Relaxed structures from a DFT study of gaseous Zr(iPr)(OMe)3; name: isopropyltrimethoxozirconium

They can include metastable forms and fragments. An ion may have rearranged or come apart. Learned potentials proposed many of the starting structures.

The neutral form of Zr(iPr)(OMe)3 (6 C, 16 H, 3 O and 1 Zr atoms, singlet), relaxed in ωB97X-D3(BJ):
26
pbc="F F F"
Zr -0.11 -0.361 -0.419
C 1.732 1.069 1.628
C 0.431 0.259 1.656
C -0.728 1.053 2.271
H 2.031 1.418 2.635
H 1.63 1.972 0.998
H 2.575 0.482 1.223
H 0.592 -0.662 2.25
H -0.5 1.402 3.297
H -0.958 1.955 1.675
H -1.653 0.455 2.329
C -2.892 -2.165 -0.228
O -1.723 -1.402 -0.225
H -3.631 -1.751 -0.937
H -2.68 -3.209 -0.52
H -3.348 -2.175 0.777
C 2.436 -2.121 -1.622
O 1.404 -1.382 -1.041
H 3.296 -2.188 -0.933
H 2.781 -1.647 -2.558
H 2.102 -3.147 -1.856
C -0.564 2.464 -2.106
O -0.36 1.316 -1.34
H 0.143 2.503 -2.954
H -1.592 2.491 -2.511
H -0.413 3.369 -1.491

The cation of Zr(iPr)(OMe)3 (6 C, 16 H, 3 O and 1 Zr atoms, charge +1, doublet), relaxed in ωB97X-D3(BJ):
26
pbc="F F F"
Zr 0.285 0.049 0.259
C -2.492 -0.648 -0.388
C -1.323 -1.446 -0.879
C -0.695 -1.157 -2.209
H -3.38 -0.914 -0.997
H -2.368 0.443 -0.528
H -2.743 -0.863 0.66
H -1.177 -2.449 -0.454
H -1.399 -1.474 -3.006
H -0.529 -0.078 -2.392
H 0.241 -1.712 -2.367
C -0.279 -0.031 3.499
O -0.152 -0.069 2.089
H 0.624 -0.452 3.967
H -0.414 1.008 3.835
H -1.154 -0.626 3.803
C 3.348 -1.047 -0.232
O 1.987 -0.676 -0.105
H 3.927 -0.209 -0.649
H 3.429 -1.913 -0.907
H 3.756 -1.319 0.754
C 0.105 3.175 -0.763
O 0.071 1.799 -0.429
H 1.112 3.453 -1.108
H -0.161 3.781 0.116
H -0.618 3.374 -1.569

The anion of Zr(iPr)(OMe)3 (6 C, 16 H, 3 O and 1 Zr atoms, charge -1, doublet), relaxed in ωB97X-D3(BJ):
26
pbc="F F F"
Zr -0.703 -0.228 -0.566
C 1.911 1.154 0.073
C 0.971 0.308 0.94
C 0.573 1.055 2.211
H 2.87 1.413 0.576
H 1.438 2.114 -0.209
H 2.18 0.646 -0.873
H 1.5 -0.626 1.218
H 1.445 1.387 2.821
H -0.015 1.959 1.972
H -0.061 0.432 2.868
C -2.601 -2.667 -0.043
O -2.375 -1.319 -0.286
H -3.539 -3.008 -0.531
H -1.778 -3.306 -0.424
H -2.707 -2.879 1.043
C 1.673 -2.27 -1.58
O 0.463 -1.742 -1.192
H 1.997 -1.888 -2.573
H 1.631 -3.379 -1.658
H 2.484 -2.027 -0.858
C -1.471 3.001 -0.589
O -1.418 1.635 -0.43
H -1.178 3.312 -1.615
H -2.495 3.394 -0.409
H -0.794 3.529 0.116

The neutral form of Zr(iPr)(OMe)2 (5 C, 13 H, 2 O and 1 Zr atoms, doublet), relaxed in ωB97X-D3(BJ):
21
pbc="F F F"
Zr -0.339 -0.049 0.318
C 1.466 -1.894 -0.569
C 0.987 -0.662 -1.334
C -0.2 -1.008 -2.231
H 1.579 -2.797 -1.195
H 0.731 -2.223 0.217
H 2.412 -1.709 -0.037
H 1.791 -0.133 -1.859
H -0.464 -0.181 -2.908
H -0.06 -1.927 -2.829
H -1.132 -1.232 -1.641
C 1.129 0.441 3.249
O 0.551 0.121 2.019
H 0.354 0.6 4.019
H 1.791 -0.375 3.59
H 1.732 1.363 3.17
C -2.493 2.368 -0.402
O -1.638 1.288 -0.172
H -3.221 2.475 0.421
H -3.054 2.224 -1.343
H -1.921 3.309 -0.483

The cation of Zr(iPr)(OMe)2 (5 C, 13 H, 2 O and 1 Zr atoms, charge +1, singlet), relaxed in ωB97X-D3(BJ):
21
pbc="F F F"
Zr -0.536 -0.238 0.421
C -1.176 1.534 -1.443
C 0.14 1.46 -0.675
C 0.104 2.336 0.574
H -1.545 2.563 -1.579
H -1.132 1.028 -2.417
H -2.033 1.048 -0.885
H 1.039 1.571 -1.29
H -0.29 3.347 0.387
H 1.08 2.409 1.072
H -0.612 1.944 1.359
C 1.824 -1.095 2.536
O 0.771 -0.639 1.7
H 1.406 -1.449 3.489
H 2.358 -1.919 2.041
H 2.522 -0.266 2.728
C -0.782 -2.779 -1.641
O -0.788 -1.637 -0.797
H -1.717 -3.341 -1.5
H 0.074 -3.421 -1.389
H -0.705 -2.456 -2.69

The anion of Zr(iPr)(OMe)2 (5 C, 13 H, 2 O and 1 Zr atoms, charge -1, singlet), relaxed in ωB97X-D3(BJ):
21
pbc="F F F"
Zr -0.741 0.127 0.255
C 1.429 -1.126 -1.82
C 0.961 0.206 -1.23
C 2.134 1.13 -0.893
H 0.579 -1.759 -2.13
H 2.085 -0.995 -2.709
H 2.005 -1.71 -1.08
H 0.328 0.72 -2
H 1.791 2.116 -0.535
H 2.761 0.702 -0.091
H 2.804 1.309 -1.764
C -2.416 -2.746 0.351
O -1.67 -1.596 0.189
H -3.497 -2.521 0.452
H -2.104 -3.309 1.255
H -2.3 -3.425 -0.52
C -0.835 2.597 2.479
O -0.697 1.659 1.474
H -0.224 3.499 2.271
H -0.507 2.192 3.459
H -1.887 2.928 2.587
